Relaxed crystal structures

Y4Ge3SiO14 (R-3m), relaxed in r2SCAN:
{"group": "R-3m", "cell": {"a": 6.958, "c": 17.042}, "sites": [["Y", "3b", 0, 0, 0.5], ["Y", "9e", 0.5, 0, 0], ["Si", "3a", 0, 0, 0], ["Ge", "9d", 0.5, 0, 0.5], ["O", "6c", 0, 0, 0.3747], ["O", "18h", 0.1343, 0.8657, 0.194], ["O", "18h", 0.872, 0.128, 0.0572]]}

YGaGeO5 (C2/c), relaxed in r2SCAN:
{"group": "C2/c", "cell": {"a": 6.602, "b": 8.879, "c": 6.861, "beta": 112.22}, "sites": [["Y", "4e", 0, 0.174, 0.25], ["Ga", "4b", 0.5, 0, 0.5], ["Ge", "4e", 0, 0.1755, 0.75], ["O", "4e", 0, 0.4194, 0.25], ["O", "8f", 0.1785, 0.0525, 0.9354], ["O", "8f", 0.3838, 0.2125, 0.3902]]}
